Relaxed surfaces of AuSn3Se2 (P-3m1)

Miller indices refer to the conventional cell with roughly a = 4.1 Å, c = 10.1 Å. A slab's termination, or an adsorbate's site, needn't be the most stable one. Unless it was free, the lattice is the bulk crystal's, which may come from another functional.

A (0001) slab (2 Au, 4 Se and 6 Sn atoms), relaxed in r2SCAN+rVV10:
12
Lattice="4.0004 0 0 0 6.929 0 0 0 24.9636" pbc="T T F"
Sn 0 0.018 7.353
Se 0 2.19 8.909
Se 2 5.846 8.907
Sn 2 1.197 10.642
Sn 0 4.631 10.998
Au 0 0.076 12.449
Au 2 3.388 12.514
Sn 2 5.762 13.966
Sn 0 2.268 14.321
Se 2 1.274 16.055
Se 0 4.547 16.056
Sn 2 3.447 17.61
